Relaxed structures: P4/mmm CoPt(001) on Fm-3m Au(100)

5 cells of CoPt(001) on 4 of Au(100), with [2-10] along [011]; the film is strained by −2.7% and −2.7% in the plane and +2.9% along its normal. The learned potential PET-MAD placed the film on the substrate, for up to three pairs of terminations. DFT then relaxed up to 6 Å on each side of the interface, with the rest of the substrate held and the rest of the film rigid, and the same atoms of each slab alone.

The strained slab of P4/mmm CoPt(001) alone (20 Co and 20 Pt atoms), relaxed in r2SCAN+rVV10:
40
Lattice="5.8147 0 0 0 5.8147 0 0 0 26.88" pbc="T T F"
Co 0.303 0.873 6.794
Co 2.629 2.036 6.794
Co 4.955 3.199 6.794
Co 1.466 4.362 6.794
Co 3.792 5.525 6.794
Pt 2.047 0.292 8.67
Pt 4.373 1.455 8.67
Pt 0.884 2.618 8.67
Pt 3.21 3.781 8.67
Pt 5.536 4.944 8.67
Co 0.303 0.873 10.573
Co 2.629 2.036 10.573
Co 4.955 3.199 10.573
Co 1.466 4.362 10.573
Co 3.792 5.525 10.573
Pt 2.047 0.292 12.485
Pt 4.373 1.455 12.485
Pt 0.884 2.618 12.485
Pt 3.21 3.781 12.485
Pt 5.536 4.943 12.485
Co 0.303 0.873 14.395
Co 2.629 2.036 14.395
Co 4.955 3.199 14.395
Co 1.466 4.362 14.395
Co 3.792 5.525 14.395
Pt 2.047 0.292 16.305
Pt 4.373 1.455 16.305
Pt 0.884 2.618 16.305
Pt 3.21 3.781 16.305
Pt 5.536 4.943 16.305
Co 0.303 0.873 18.215
Co 2.629 2.036 18.215
Co 4.955 3.199 18.215
Co 1.466 4.362 18.215
Co 3.792 5.525 18.215
Pt 2.047 0.292 20.126
Pt 4.373 1.455 20.126
Pt 0.884 2.618 20.126
Pt 3.21 3.781 20.126
Pt 5.536 4.943 20.126

The interface (24 Au, 20 Co and 20 Pt atoms), relaxed in r2SCAN+rVV10:
64
Lattice="5.8147 0 0 0 5.8147 0 0 0 40.32" pbc="T T F"
Au 1.456 1.448 7.15
Au 4.364 1.448 7.15
Au 1.456 4.355 7.15
Au 4.364 4.355 7.15
Au 0.001 2.9 9.187
Au 2.908 2.9 9.187
Au 0.001 5.807 9.187
Au 2.908 5.807 9.187
Au 1.46 1.457 11.254
Au 4.368 1.457 11.254
Au 1.46 4.364 11.254
Au 4.368 4.364 11.254
Au 2.926 0.008 13.304
Au 2.912 2.926 13.305
Au 5.809 2.911 13.306
Au 0.008 5.807 13.305
Au 4.364 1.458 15.245
Au 1.461 4.369 15.246
Au 1.457 1.461 15.467
Au 4.367 4.366 15.589
Au 3.256 0.427 17.526
Au 5.469 2.488 17.527
Au 2.483 3.255 17.527
Au 0.428 5.475 17.528
Pt 1.454 1.457 19.704
Pt 4.933 0.297 19.842
Pt 3.79 2.616 19.842
Pt 0.294 3.793 19.841
Pt 2.614 4.935 19.841
Co 3.172 0.886 21.66
Co 5.551 2.027 21.66
Co 2.025 3.175 21.66
Co 4.361 4.364 21.652
Co 0.884 5.552 21.66
Pt 4.941 0.294 23.58
Pt 1.454 1.456 23.594
Pt 3.782 2.619 23.581
Pt 0.291 3.784 23.581
Pt 2.616 4.943 23.581
Co 3.198 0.875 25.477
Co 5.524 2.038 25.477
Co 2.035 3.201 25.477
Co 4.361 4.364 25.477
Co 0.872 5.527 25.477
Pt 4.943 0.293 27.388
Pt 1.454 1.456 27.388
Pt 3.78 2.619 27.388
Pt 0.291 3.782 27.388
Pt 2.617 4.945 27.388
Co 3.198 0.875 29.298
Co 5.524 2.038 29.298
Co 2.035 3.201 29.298
Co 4.361 4.364 29.298
Co 0.872 5.527 29.298
Pt 4.943 0.293 31.208
Pt 1.454 1.456 31.208
Pt 3.78 2.619 31.208
Pt 0.291 3.782 31.208
Pt 2.617 4.945 31.208
Co 3.198 0.875 33.118
Co 5.524 2.038 33.118
Co 2.035 3.201 33.118
Co 4.361 4.364 33.118
Co 0.872 5.527 33.118

The strained slab of P4/mmm CoPt(001) alone (20 Co and 20 Pt atoms), relaxed in r2SCAN+rVV10:
40
Lattice="5.8147 0 0 0 5.8147 0 0 0 26.88" pbc="T T F"
Pt 4.943 0.293 6.817
Pt 1.454 1.456 6.817
Pt 3.78 2.619 6.817
Pt 0.291 3.782 6.817
Pt 2.617 4.945 6.817
Co 3.198 0.874 8.65
Co 5.524 2.037 8.65
Co 2.035 3.2 8.65
Co 4.361 4.363 8.65
Co 0.873 5.526 8.65
Pt 4.943 0.293 10.588
Pt 1.454 1.456 10.588
Pt 3.78 2.619 10.588
Pt 0.291 3.782 10.588
Pt 2.617 4.944 10.588
Co 3.198 0.874 12.485
Co 5.524 2.037 12.485
Co 2.035 3.2 12.485
Co 4.361 4.363 12.485
Co 0.872 5.526 12.485
Pt 4.943 0.293 14.395
Pt 1.454 1.456 14.395
Pt 3.78 2.619 14.395
Pt 0.291 3.782 14.395
Pt 2.617 4.944 14.395
Co 3.198 0.874 16.305
Co 5.524 2.037 16.305
Co 2.035 3.2 16.305
Co 4.361 4.363 16.305
Co 0.872 5.526 16.305
Pt 4.943 0.293 18.215
Pt 1.454 1.456 18.215
Pt 3.78 2.619 18.215
Pt 0.291 3.782 18.215
Pt 2.617 4.944 18.215
Co 3.198 0.874 20.126
Co 5.524 2.037 20.126
Co 2.035 3.2 20.126
Co 4.361 4.363 20.126
Co 0.872 5.526 20.126
